Relaxed structures: Cmce FeSi2(010) on R-3c InF3(10-14)

1 cell of FeSi2(010) on 2 of InF3(10-14), with [001] along [20-2-1]; the film is strained by +3.7% and −0.9% in the plane and −0.3% along its normal. The learned potential PET-MAD placed the film on the substrate, for up to three pairs of terminations. DFT then relaxed up to 6 Å on each side of the interface, with the rest of the substrate held and the rest of the film rigid, and the same atoms of each slab alone.

The interface (84 F, 48 Fe, 28 In and 96 Si atoms), relaxed in r2SCAN+rVV10:
256
Lattice="0 7.6715 0 -10.1654 0 0 0 0 57.6" pbc="T T F"
F -9.049 3.408 6.876
F -3.967 3.408 6.876
F -6.212 7.295 6.914
F -1.129 7.295 6.914
In -10.1 2.79 8.381
In -5.017 2.79 8.381
In -5.146 6.635 8.391
In -0.064 6.635 8.391
F -9.338 0.858 8.51
F -4.255 0.858 8.51
F -5.893 4.696 8.485
F -0.81 4.696 8.485
F -6.725 2.084 9.299
F -1.642 2.084 9.299
F -8.516 5.92 9.298
F -3.433 5.92 9.298
F -9.233 3.143 10.235
F -4.15 3.143 10.235
F -6.007 6.971 10.25
F -0.924 6.971 10.25
F -8.415 0.426 11.227
F -3.332 0.426 11.227
In -7.598 2.33 11.204
In -2.516 2.33 11.204
F -6.835 4.262 11.221
F -1.752 4.262 11.221
In -7.652 6.166 11.206
In -2.569 6.166 11.206
F -5.92 1.588 12.148
F -0.838 1.588 12.148
F -9.328 5.421 12.148
F -4.245 5.421 12.148
F -8.492 2.641 13.062
F -3.409 2.641 13.062
F -6.756 6.476 13.062
F -1.673 6.476 13.062
In -5.083 1.873 14.03
In 0 1.873 14.03
F -5.888 3.791 14.03
F -0.806 3.791 14.03
In -5.083 5.709 14.03
In 0 5.709 14.03
F -9.36 7.627 14.03
F -4.277 7.627 14.03
F -6.756 1.105 14.998
F -1.673 1.105 14.998
F -8.492 4.941 14.998
F -3.409 4.941 14.998
F -9.297 2.172 15.896
F -4.215 2.172 15.896
F -5.951 6.008 15.896
F -0.868 6.008 15.896
In -7.624 1.405 16.864
In -2.541 1.405 16.864
F -6.819 3.323 16.864
F -1.736 3.323 16.864
In -7.624 5.24 16.864
In -2.541 5.24 16.864
F -8.43 7.158 16.864
F -3.347 7.158 16.864
F -5.951 0.637 17.832
F -0.868 0.637 17.832
F -9.297 4.473 17.832
F -4.215 4.473 17.832
F -8.492 1.704 18.731
F -3.409 1.704 18.731
F -6.756 5.54 18.731
F -1.673 5.54 18.731
In -5.083 0.936 19.699
In 0 0.936 19.699
F -5.888 2.854 19.699
F -0.806 2.854 19.699
In -5.083 4.772 19.699
In 0 4.772 19.699
F -9.36 6.69 19.699
F -4.277 6.69 19.699
F -6.756 0.169 20.667
F -1.673 0.169 20.667
F -8.492 4.004 20.667
F -3.409 4.004 20.667
F -9.281 1.278 21.516
F -0.902 5.07 21.536
F -4.245 1.227 21.578
F -5.912 5.004 21.599
F -8.327 6.192 22.34
In -7.646 0.454 22.505
In -2.576 0.46 22.52
F -6.795 2.367 22.513
In -2.567 4.323 22.533
F -3.405 6.236 22.485
F -1.802 2.389 22.636
In -7.606 4.265 22.554
F -0.911 7.518 23.538
F -4.194 3.479 23.557
F -9.296 3.777 23.637
F -6.095 7.415 23.71
F -8.669 1.129 24.129
F -1.642 4.871 24.274
F -3.463 0.68 24.442
F -6.729 4.393 24.517
F -8.975 6.311 24.881
F -4.234 5.633 25.268
In -10.142 0.341 25.377
In -4.995 3.758 25.449
In -10.031 4.58 25.434
In -5.034 7.545 25.483
F -5.612 1.863 25.83
F -2.985 3.068 26.02
F -8.578 2.16 26.358
F -2.689 6.995 26.817
F -6.201 6.86 26.898
Si -1.988 2.722 27.382
Si -9.755 2.372 27.504
F -5.152 4.104 27.644
Fe -1.051 0.628 27.655
Fe -0.459 4.415 27.805
Si -2.051 6.019 28.049
Si -9.746 6.473 28.076
Fe -3.195 1.997 29.182
Fe -8.43 2.948 29.253
Si -4.436 3.996 29.26
Si -9.672 0.879 29.375
Si -7.193 0.962 29.403
Si -2 4.016 29.432
Si -4.585 0.189 29.657
Si -1.991 0.161 29.739
Si -9.691 4.768 29.803
Si -7.177 4.82 29.765
Fe -3.296 5.876 29.989
Fe -8.41 6.753 30.025
Si -4.587 2.281 31.082
Si -7.067 2.67 31.14
Si -2.001 2.283 31.156
Si -9.68 2.649 31.167
Fe -5.499 4.404 31.367
Fe -6.175 0.556 31.458
Fe -0.431 0.56 31.472
Fe -1.089 4.381 31.513
Si -9.686 6.149 31.822
Si -7.09 6.157 31.81
Si -4.585 6.493 31.772
Si -2.022 6.47 31.801
Fe -8.376 2.037 32.967
Fe -3.302 2.925 32.952
Si -4.603 0.921 33.198
Si -2.012 0.906 33.211
Si -9.677 4.044 33.222
Si -7.074 4.052 33.2
Si -9.69 0.221 33.552
Si -7.098 0.22 33.552
Si -4.588 4.738 33.554
Si -1.997 4.739 33.554
Fe -8.396 5.883 33.793
Fe -3.291 6.749 33.792
Si -9.67 2.323 34.984
Si -7.102 2.316 34.977
Si -4.586 2.644 34.981
Si -2.014 2.636 34.989
Fe -5.53 0.567 35.297
Fe -1.075 0.552 35.303
Fe -6.157 4.386 35.301
Fe -0.449 4.404 35.306
Si -4.59 6.159 35.619
Si -2.023 6.153 35.627
Si -9.668 6.478 35.623
Si -7.097 6.47 35.615
Fe -3.313 2.047 36.809
Fe -8.373 2.913 36.811
Si -7.082 0.904 37.048
Si -9.671 0.904 37.051
Si -4.606 4.056 37.055
Si -2.017 4.055 37.052
Si -4.607 0.221 37.387
Si -2.015 0.22 37.387
Si -9.671 4.738 37.389
Si -7.079 4.739 37.389
Fe -3.313 5.883 37.628
Fe -8.373 6.749 37.627
Si -4.588 2.323 38.819
Si -2.02 2.316 38.812
Si -9.668 2.644 38.816
Si -7.097 2.636 38.824
Fe -6.157 0.552 39.137
Fe -0.447 0.567 39.131
Fe -5.531 4.404 39.141
Fe -1.074 4.386 39.136
Si -2.014 6.47 39.45
Si -9.672 6.159 39.454
Si -7.106 6.153 39.462
Si -4.586 6.478 39.457
Fe -8.396 2.047 40.644
Fe -3.29 2.913 40.646
Si -4.588 0.904 40.886
Si -1.999 0.904 40.883
Si -9.688 4.056 40.89
Si -7.1 4.055 40.887
Si -9.69 0.221 41.221
Si -7.098 0.22 41.222
Si -4.588 4.738 41.223
Si -1.997 4.739 41.224
Fe -8.396 5.883 41.462
Fe -3.291 6.749 41.461
Si -7.102 2.316 42.647
Si -9.67 2.323 42.653
Si -4.586 2.644 42.65
Si -2.014 2.636 42.658
Fe -5.53 0.567 42.966
Fe -1.075 0.552 42.972
Fe -6.157 4.386 42.97
Fe -0.449 4.404 42.975
Si -4.59 6.159 43.288
Si -2.023 6.153 43.297
Si -9.668 6.478 43.292
Si -7.097 6.47 43.285
Fe -3.313 2.047 44.478
Fe -8.373 2.913 44.481
Si -9.671 0.904 44.721
Si -7.082 0.904 44.717
Si -4.606 4.056 44.724
Si -2.017 4.055 44.722
Si -4.607 0.221 45.056
Si -2.015 0.22 45.056
Si -9.671 4.738 45.058
Si -7.079 4.739 45.058
Fe -3.308 5.885 45.277
Fe -8.382 6.748 45.279
Si -4.584 2.325 46.466
Si -2.01 2.291 46.466
Si -7.104 2.631 46.469
Si -9.678 2.667 46.467
Fe -6.155 0.555 46.759
Fe -0.423 0.567 46.806
Fe -5.535 4.401 46.765
Fe -1.1 4.386 46.811
Si -9.677 6.129 47.124
Si -7.1 6.157 47.11
Si -4.589 6.472 47.105
Si -2.015 6.497 47.12
Fe -8.416 2.088 48.261
Fe -3.274 2.872 48.26
Si -4.588 0.927 48.504
Si -7.102 4.031 48.511
Si -2.02 0.914 48.59
Si -9.668 4.043 48.595
Si -7.081 0.273 48.843
Si -4.609 4.684 48.847
Si -9.558 0.188 48.853
Si -2.138 4.773 48.851
Fe -8.356 5.899 49.051
Fe -3.341 6.732 49.051
Si -7.092 2.289 50.245
Si -4.589 2.667 50.246
Fe -5.545 0.583 50.481
Fe -6.14 4.367 50.489
Si -4.674 6.145 50.79
Si -7.009 6.479 50.775

The strained slab of Cmce FeSi2(010) alone (48 Fe and 96 Si atoms), relaxed in r2SCAN+rVV10:
144
Lattice="0 7.6715 0 -10.1654 0 0 0 0 38.4" pbc="T T F"
Si -9.764 2.255 7.514
Si -1.913 2.635 7.514
Fe -1.057 0.497 7.802
Fe -0.454 4.392 7.802
Si -2.009 6.079 8.113
Si -9.667 6.482 8.113
Fe -3.248 1.988 9.219
Fe -8.428 2.901 9.219
Si -9.7 0.839 9.461
Si -7.248 0.938 9.471
Si -4.429 3.952 9.471
Si -1.977 4.051 9.461
Si -4.559 0.144 9.728
Si -7.117 4.745 9.727
Si -2.006 0.143 9.799
Si -9.67 4.746 9.799
Fe -3.309 5.847 10.075
Fe -8.368 6.714 10.075
Si -4.596 2.24 11.18
Si -2.009 2.266 11.198
Si -9.667 2.624 11.198
Si -7.08 2.65 11.18
Fe -6.176 0.527 11.497
Fe -0.437 0.537 11.545
Fe -5.5 4.363 11.498
Fe -1.074 4.353 11.546
Si -7.082 6.101 11.85
Si -9.666 6.117 11.862
Si -2.01 6.444 11.863
Si -4.594 6.46 11.851
Fe -8.379 2.003 13.016
Fe -3.297 2.886 13.017
Si -4.599 0.879 13.264
Si -2.004 0.879 13.272
Si -9.672 4.012 13.272
Si -7.076 4.011 13.265
Si -9.685 0.186 13.611
Si -7.093 0.185 13.612
Si -4.583 4.703 13.614
Si -1.991 4.704 13.614
Fe -8.391 5.848 13.852
Fe -3.285 6.714 13.852
Si -9.665 2.288 15.044
Si -7.097 2.28 15.037
Si -4.58 2.609 15.041
Si -2.009 2.601 15.049
Fe -5.524 0.532 15.356
Fe -1.069 0.517 15.362
Fe -6.152 4.351 15.361
Fe -0.443 4.369 15.366
Si -4.584 6.124 15.679
Si -2.018 6.117 15.687
Si -9.663 6.443 15.682
Si -7.091 6.435 15.675
Fe -3.308 2.012 16.869
Fe -8.367 2.877 16.871
Si -9.666 0.869 17.111
Si -7.077 0.869 17.108
Si -4.6 4.021 17.114
Si -2.012 4.02 17.112
Si -4.602 0.186 17.446
Si -2.01 0.185 17.447
Si -9.665 4.703 17.448
Si -7.074 4.704 17.449
Fe -3.308 5.848 17.687
Fe -8.368 6.714 17.686
Si -4.582 2.288 18.878
Si -2.014 2.28 18.872
Si -9.663 2.609 18.875
Si -7.091 2.601 18.883
Fe -6.152 0.517 19.197
Fe -0.442 0.532 19.191
Fe -5.526 4.369 19.2
Fe -1.069 4.351 19.195
Si -9.667 6.124 19.513
Si -7.101 6.117 19.522
Si -4.58 6.443 19.517
Si -2.009 6.435 19.509
Fe -8.391 2.012 20.703
Fe -3.284 2.877 20.706
Si -4.583 0.869 20.946
Si -1.994 0.869 20.942
Si -9.683 4.021 20.949
Si -7.094 4.02 20.947
Si -9.685 0.186 21.281
Si -7.093 0.185 21.281
Si -4.583 4.703 21.283
Si -1.991 4.704 21.283
Fe -8.391 5.848 21.522
Fe -3.285 6.714 21.521
Si -9.665 2.288 22.713
Si -7.097 2.28 22.706
Si -4.58 2.609 22.71
Si -2.009 2.601 22.718
Fe -5.524 0.532 23.026
Fe -1.069 0.517 23.031
Fe -6.152 4.351 23.03
Fe -0.443 4.369 23.035
Si -4.584 6.124 23.348
Si -7.091 6.435 23.344
Si -2.018 6.117 23.356
Si -9.663 6.443 23.352
Fe -3.308 2.012 24.538
Fe -8.367 2.877 24.54
Si -9.666 0.869 24.78
Si -7.077 0.869 24.777
Si -4.6 4.021 24.784
Si -2.012 4.02 24.781
Si -4.602 0.186 25.115
Si -2.01 0.185 25.116
Si -9.665 4.703 25.117
Si -7.074 4.704 25.118
Fe -3.303 5.85 25.336
Fe -8.377 6.713 25.338
Si -4.578 2.29 26.526
Si -2.004 2.256 26.526
Si -9.672 2.632 26.526
Si -7.098 2.596 26.529
Fe -6.15 0.52 26.819
Fe -5.529 4.366 26.824
Fe -0.418 0.532 26.866
Fe -1.095 4.351 26.87
Si -9.671 6.094 27.184
Si -7.095 6.122 27.17
Si -4.584 6.437 27.164
Si -2.01 6.462 27.179
Fe -8.411 2.053 28.32
Fe -3.269 2.836 28.32
Si -4.583 0.892 28.563
Si -2.014 0.879 28.649
Si -7.097 3.996 28.57
Si -9.662 4.007 28.655
Si -9.553 0.153 28.912
Si -7.076 0.238 28.902
Si -4.604 4.649 28.907
Si -2.133 4.738 28.91
Fe -8.35 5.864 29.111
Fe -3.335 6.697 29.11
Si -7.087 2.254 30.305
Si -4.584 2.631 30.305
Fe -5.54 0.548 30.54
Fe -6.134 4.331 30.549
Si -4.669 6.11 30.849
Si -7.003 6.444 30.835

The interface (84 F, 48 Fe, 28 In and 96 Si atoms), relaxed in r2SCAN+rVV10:
256
Lattice="0 7.6715 0 -10.1654 0 0 0 0 57.6" pbc="T T F"
F -9.049 3.408 6.816
F -3.967 3.408 6.816
F -6.212 7.295 6.853
F -1.129 7.295 6.853
In -10.1 2.79 8.32
In -5.017 2.79 8.32
In -5.146 6.635 8.331
In -0.064 6.635 8.331
F -9.338 0.858 8.45
F -4.255 0.858 8.45
F -5.893 4.696 8.425
F -0.81 4.696 8.425
F -6.725 2.084 9.238
F -1.642 2.084 9.238
F -8.516 5.92 9.237
F -3.433 5.92 9.237
F -9.233 3.143 10.175
F -4.15 3.143 10.175
F -6.007 6.971 10.19
F -0.924 6.971 10.19
In -7.598 2.33 11.143
In -2.516 2.33 11.143
In -7.652 6.166 11.146
In -2.569 6.166 11.146
F -8.415 0.426 11.167
F -3.332 0.426 11.167
F -6.835 4.262 11.161
F -1.752 4.262 11.161
F -5.92 1.588 12.088
F -0.838 1.588 12.088
F -9.328 5.421 12.088
F -4.245 5.421 12.088
F -8.492 2.641 13.001
F -3.409 2.641 13.001
F -6.756 6.476 13.001
F -1.673 6.476 13.001
In -5.083 1.873 13.969
In 0 1.873 13.969
F -5.888 3.791 13.969
F -0.806 3.791 13.969
In -5.083 5.709 13.969
In 0 5.709 13.969
F -9.36 7.627 13.969
F -4.277 7.627 13.969
F -6.756 1.105 14.937
F -1.673 1.105 14.937
F -8.492 4.941 14.937
F -3.409 4.941 14.937
F -9.297 2.172 15.836
F -4.215 2.172 15.836
F -5.951 6.008 15.836
F -0.868 6.008 15.836
In -7.624 1.405 16.804
In -2.541 1.405 16.804
F -6.819 3.323 16.804
F -1.736 3.323 16.804
In -7.624 5.24 16.804
In -2.541 5.24 16.804
F -8.43 7.158 16.804
F -3.347 7.158 16.804
F -5.951 0.637 17.772
F -0.868 0.637 17.772
F -9.297 4.473 17.772
F -4.215 4.473 17.772
F -8.492 1.704 18.67
F -3.409 1.704 18.67
F -6.756 5.54 18.67
F -1.673 5.54 18.67
In -5.083 0.936 19.639
In 0 0.936 19.639
F -5.888 2.854 19.639
F -0.806 2.854 19.639
In -5.083 4.772 19.639
In 0 4.772 19.639
F -9.36 6.69 19.639
F -4.277 6.69 19.639
F -6.756 0.169 20.607
F -1.673 0.169 20.607
F -8.492 4.004 20.607
F -3.409 4.004 20.607
F -4.159 1.169 21.502
F -9.292 1.273 21.493
F -5.936 5.059 21.507
F -0.885 5.07 21.494
F -1.764 2.429 22.301
In -2.599 4.316 22.434
F -3.336 6.256 22.438
In -7.618 0.527 22.458
In -2.429 0.472 22.532
In -7.646 4.367 22.466
F -8.411 6.287 22.465
F -6.816 2.459 22.552
F -9.315 3.719 23.512
F -5.996 7.463 23.541
F -4.129 3.414 23.576
F -0.778 7.484 23.651
F -8.404 1.01 24.305
F -6.645 4.735 24.276
F -1.839 4.879 24.259
F -3.396 0.594 24.368
F -1.142 2.064 24.806
In -0.317 3.943 25.219
In -5.21 3.677 25.343
F -9.323 5.958 25.426
In -5.014 7.413 25.361
In -10.047 0.453 25.509
F -4.233 5.506 25.568
F -5.201 1.716 26.049
F -7.415 3.109 26.156
F -6.876 6.816 26.49
F -1.748 6.799 26.518
Fe -9.418 5.041 27.25
Si -7.833 2.315 27.559
F -5.136 4.076 27.595
Si -0.134 2.936 27.689
Si -0.728 6.696 27.847
Si -7.98 6.76 27.838
Fe -9.438 0.904 28.02
Si -8.12 4.612 29.127
Si -5.729 4.243 29.203
Si -0.461 4.686 29.233
Si -2.806 4.244 29.356
Fe -1.372 2.522 29.535
Fe -7.225 2.527 29.596
Fe -6.583 6.327 29.623
Si -3.039 0.764 29.739
Fe -2.019 6.326 29.663
Si -5.61 0.774 29.757
Si -8.125 0.398 29.906
Si -0.509 0.404 29.91
Fe -4.32 4.892 30.92
Fe -9.362 3.97 31.029
Si -5.593 2.854 31.236
Si -2.999 2.821 31.259
Si -8.1 5.977 31.281
Si -0.493 5.99 31.317
Si -8.107 2.148 31.649
Si -0.51 2.162 31.621
Si -5.589 6.764 31.595
Si -3.051 6.772 31.611
Fe -9.385 0.133 31.902
Fe -4.314 1.069 31.888
Si -8.092 4.265 33.042
Si -0.507 4.261 33.049
Si -5.59 4.62 33.011
Si -3.024 4.617 33.026
Fe -6.532 2.532 33.357
Fe -2.077 2.517 33.362
Fe -7.159 6.351 33.361
Fe -1.451 6.369 33.366
Si -3.026 0.446 33.688
Si -5.592 0.452 33.679
Si -8.099 0.763 33.675
Si -0.505 0.771 33.683
Fe -4.316 4.012 34.869
Fe -9.375 4.878 34.872
Si -8.084 2.869 35.108
Si -0.508 2.869 35.111
Si -5.608 6.021 35.115
Si -3.019 6.02 35.112
Si -5.609 2.186 35.447
Si -3.018 2.185 35.447
Si -8.082 6.703 35.449
Si -0.508 6.703 35.449
Fe -4.316 0.176 35.688
Fe -9.376 1.042 35.687
Si -5.59 4.288 36.879
Si -3.022 4.28 36.872
Si -8.099 4.601 36.884
Si -0.505 4.609 36.876
Fe -7.16 2.517 37.197
Fe -1.449 2.532 37.191
Fe -6.534 6.369 37.201
Fe -2.076 6.351 37.196
Si -8.108 0.446 37.522
Si -0.509 0.452 37.514
Si -5.588 0.771 37.517
Si -3.016 0.763 37.51
Fe -9.398 4.012 38.704
Fe -4.292 4.878 38.706
Si -5.59 2.869 38.946
Si -3.002 2.869 38.943
Si -8.102 6.02 38.947
Si -0.525 6.021 38.95
Si -8.101 2.185 39.282
Si -0.527 2.186 39.281
Si -5.59 6.703 39.283
Si -2.999 6.703 39.284
Fe -9.398 0.176 39.522
Fe -4.293 1.042 39.521
Si -8.105 4.28 40.707
Si -0.507 4.288 40.713
Si -5.588 4.609 40.71
Si -3.016 4.601 40.718
Fe -6.532 2.532 41.026
Fe -2.077 2.517 41.032
Fe -7.159 6.351 41.03
Fe -1.451 6.369 41.035
Si -5.592 0.452 41.348
Si -8.099 0.763 41.345
Si -3.026 0.446 41.357
Si -0.505 0.771 41.352
Fe -4.316 4.012 42.538
Fe -9.375 4.878 42.541
Si -8.084 2.869 42.777
Si -0.508 2.869 42.781
Si -5.608 6.021 42.784
Si -3.019 6.02 42.782
Si -5.609 2.186 43.116
Si -3.018 2.185 43.116
Si -8.082 6.703 43.118
Si -0.508 6.703 43.118
Fe -4.316 0.176 43.357
Fe -9.376 1.042 43.356
Si -5.59 4.288 44.548
Si -3.022 4.28 44.541
Si -0.505 4.609 44.545
Si -8.099 4.601 44.553
Fe -7.16 2.517 44.866
Fe -1.449 2.532 44.861
Fe -6.534 6.369 44.87
Fe -2.076 6.351 44.865
Si -8.104 0.444 45.192
Si -0.507 0.446 45.186
Si -5.593 0.771 45.172
Si -3.018 0.765 45.166
Fe -9.389 4.027 46.34
Fe -4.304 4.892 46.323
Si -5.602 2.869 46.594
Si -3.009 2.871 46.59
Si -8.097 5.98 46.632
Si -0.514 5.976 46.63
Si -8.094 2.238 46.937
Si -0.517 2.238 46.935
Si -5.594 6.717 46.93
Si -3.011 6.716 46.924
Fe -9.392 0.18 47.217
Fe -4.304 1.05 47.154
Si -5.593 4.627 48.305
Si -3.018 4.628 48.306
Si -8.146 4.274 48.491
Si -0.467 4.269 48.489
Fe -7.096 6.378 48.628
Fe -1.512 6.38 48.626
Fe -6.521 2.541 48.661
Fe -2.095 2.542 48.658
Si -7.945 0.788 48.855
Si -0.671 0.791 48.856
Si -5.58 0.43 49.007
Si -3.034 0.426 49.005
Fe -4.307 4.05 50.036
Si -5.562 5.964 50.385
Si -3.047 5.963 50.385
Si -5.49 2.189 50.691
Si -3.121 2.188 50.689
Fe -4.306 0.209 50.847

The strained slab of Cmce FeSi2(010) alone (48 Fe and 96 Si atoms), relaxed in r2SCAN+rVV10:
144
Lattice="0 7.6715 0 -10.1654 0 0 0 0 38.4" pbc="T T F"
Fe -9.407 4.845 7.378
Si -8.215 2.877 7.603
Si -0.433 2.877 7.604
Si -8.13 6.725 7.923
Si -0.519 6.725 7.923
Fe -9.406 0.984 8.209
Si -8.144 4.635 9.267
Si -0.504 4.636 9.267
Si -5.79 4.252 9.446
Si -2.856 4.25 9.448
Fe -7.21 2.52 9.638
Fe -1.437 2.519 9.64
Fe -6.611 6.346 9.676
Fe -2.036 6.346 9.678
Si -5.594 0.78 9.847
Si -3.052 0.781 9.847
Si -8.131 0.421 9.976
Si -0.516 0.421 9.977
Fe -4.321 4.907 11.048
Fe -9.409 3.983 11.113
Si -5.62 2.837 11.357
Si -3.025 2.834 11.361
Si -8.121 5.997 11.366
Si -0.528 5.999 11.37
Si -8.113 2.163 11.707
Si -0.535 2.162 11.709
Si -5.61 6.765 11.671
Si -3.037 6.767 11.673
Fe -9.406 0.143 11.983
Fe -4.324 1.067 11.979
Si -8.119 4.268 13.12
Si -0.528 4.272 13.129
Si -5.607 4.628 13.111
Si -3.039 4.625 13.118
Fe -6.551 2.537 13.442
Fe -2.096 2.522 13.448
Fe -7.178 6.356 13.446
Fe -1.47 6.374 13.451
Si -5.611 0.458 13.765
Si -3.044 0.451 13.773
Si -8.118 0.769 13.761
Si -0.524 0.777 13.768
Fe -4.334 4.018 14.954
Fe -9.393 4.883 14.957
Si -8.103 2.875 15.194
Si -0.526 2.875 15.197
Si -5.627 6.026 15.2
Si -3.038 6.026 15.198
Si -5.628 2.191 15.532
Si -3.037 2.191 15.532
Si -8.1 6.709 15.534
Si -0.526 6.708 15.534
Fe -4.334 0.182 15.773
Fe -9.394 1.048 15.772
Si -5.609 4.294 16.964
Si -3.041 4.286 16.957
Si -8.118 4.607 16.969
Si -0.524 4.614 16.961
Fe -7.178 2.522 17.283
Fe -1.468 2.537 17.277
Fe -6.552 6.374 17.286
Fe -2.095 6.356 17.281
Si -8.127 0.451 17.608
Si -0.528 0.458 17.599
Si -5.607 0.777 17.603
Si -3.035 0.769 17.595
Fe -9.417 4.018 18.789
Fe -4.311 4.883 18.791
Si -5.609 2.875 19.032
Si -3.02 2.875 19.028
Si -8.121 6.026 19.032
Si -0.544 6.026 19.035
Si -8.119 2.191 19.367
Si -0.545 2.191 19.367
Si -5.609 6.708 19.369
Si -3.018 6.709 19.369
Fe -9.417 0.182 19.608
Fe -4.312 1.048 19.607
Si -8.123 4.286 20.792
Si -0.526 4.294 20.799
Si -5.607 4.614 20.796
Si -3.035 4.607 20.804
Fe -6.551 2.537 21.111
Fe -2.096 2.522 21.117
Fe -7.178 6.356 21.116
Fe -1.47 6.374 21.121
Si -5.611 0.458 21.434
Si -3.044 0.451 21.442
Si -8.118 0.769 21.43
Si -0.524 0.777 21.437
Fe -4.334 4.018 22.624
Fe -9.393 4.883 22.626
Si -8.103 2.875 22.863
Si -0.526 2.875 22.866
Si -5.627 6.026 22.87
Si -3.038 6.026 22.867
Si -5.628 2.191 23.201
Si -3.037 2.191 23.202
Si -8.1 6.709 23.204
Si -0.526 6.708 23.203
Fe -4.334 0.182 23.442
Fe -9.394 1.048 23.441
Si -5.609 4.294 24.633
Si -3.041 4.286 24.627
Si -8.118 4.607 24.638
Si -0.524 4.614 24.63
Fe -1.468 2.537 24.946
Fe -7.178 2.522 24.952
Fe -6.552 6.374 24.955
Fe -2.095 6.356 24.95
Si -8.123 0.449 25.278
Si -0.525 0.452 25.271
Si -5.611 0.776 25.257
Si -3.037 0.77 25.251
Fe -9.408 4.032 26.426
Fe -4.323 4.897 26.409
Si -5.621 2.874 26.679
Si -3.027 2.876 26.676
Si -8.116 5.986 26.717
Si -0.533 5.982 26.716
Si -8.112 2.243 27.022
Si -0.536 2.244 27.021
Si -5.613 6.723 27.015
Si -3.03 6.721 27.01
Fe -4.322 1.055 27.239
Fe -9.41 0.185 27.303
Si -5.612 4.633 28.39
Si -3.037 4.634 28.391
Si -8.164 4.279 28.576
Si -0.485 4.275 28.574
Fe -6.54 2.547 28.746
Fe -2.113 2.548 28.743
Fe -7.115 6.384 28.713
Fe -1.531 6.385 28.711
Si -7.964 0.794 28.94
Si -0.69 0.797 28.942
Si -5.599 0.435 29.092
Si -3.053 0.431 29.091
Fe -4.325 4.056 30.121
Si -5.58 5.97 30.471
Si -3.065 5.969 30.471
Si -5.509 2.194 30.776
Si -3.139 2.194 30.774
Fe -4.325 0.215 30.932
